Relaxed point defects in ZrSb2Rb2Te6 (C2/m)

Each is one defect in a periodic cell, named by the atoms that it adds and removes. Nearby atoms may have rearranged, and its site needn't be the most stable one. Unless it was free, the lattice is the bulk crystal's, which may come from another functional.

One Sb vacancy (Rb12Sb11Te36Zr6), relaxed in r2SCAN+rVV10:
65
Lattice="0 13.0073 0 -11.2914 -6.5037 0.0787 -5.1308 -13.0073 17.1845" pbc="T T T"
Sb -7.504 4.381 0.122
Zr -3.691 6.495 0.113
Sb -3.735 2.356 0.321
Te -10.465 -4.105 1.14
Te -6.44 -2.083 1.604
Te -6.265 6.638 1.606
Te -2.408 -0.097 1.708
Te -9.93 0.08 1.671
Te -6.324 2.05 1.713
Te -2.528 8.623 1.682
Te -9.926 4.599 1.85
Te -2.625 4.561 1.911
Rb -8.955 -2.201 4.233
Rb -1.324 2.201 4.246
Rb -5.052 -4.239 4.266
Rb -8.825 2.215 4.332
Rb -5.233 4.378 4.288
Rb -12.51 -8.761 4.382
Te -7.588 -4.427 6.897
Te -3.786 -2.049 6.89
Te -7.712 -0.009 6.931
Te -3.822 2.092 6.897
Te -3.937 6.515 6.92
Te -11.455 -6.493 6.992
Te -11.337 -2.072 6.967
Te -11.327 2.065 6.983
Te -7.617 4.442 6.954
Sb -6.343 -2.196 8.548
Zr -6.348 -6.498 8.579
Sb -10.108 -4.293 8.625
Sb -2.581 -4.291 8.571
Zr -10.105 0.005 8.643
Zr -2.581 0.026 8.572
Sb -6.345 2.21 8.596
Sb -2.581 4.304 8.569
Sb -10.11 -8.7 8.671
Te -5.125 -4.438 10.237
Te -4.997 0.011 10.229
Te -12.517 -12.996 10.301
Te -8.864 -10.931 10.323
Te -12.666 -8.553 10.33
Te -5.115 -8.577 10.253
Te -8.741 -6.512 10.289
Te -12.631 -4.411 10.323
Te -8.835 -2.062 10.267
Rb -3.942 -2.259 12.838
Rb -7.626 -4.289 12.889
Rb -11.221 -2.128 12.932
Rb -11.398 -10.745 12.954
Rb -7.498 -8.701 12.987
Rb -15.125 -4.304 12.976
Te -13.826 -14.948 15.311
Te -6.525 -1.903 15.371
Te -13.921 -10.887 15.539
Te -14.043 -6.603 15.512
Te -10.126 -4.453 15.506
Te -10.187 -12.877 15.614
Te -10.012 -8.587 15.618
Te -6.519 -6.427 15.55
Te -5.98 -10.611 16.079
Sb -12.714 -17.154 16.902
Sb -8.947 -15.13 17.096
Zr -12.758 -13.017 17.109
Sb -5.146 -4.488 17.162
Zr -5.144 -0.194 17.164
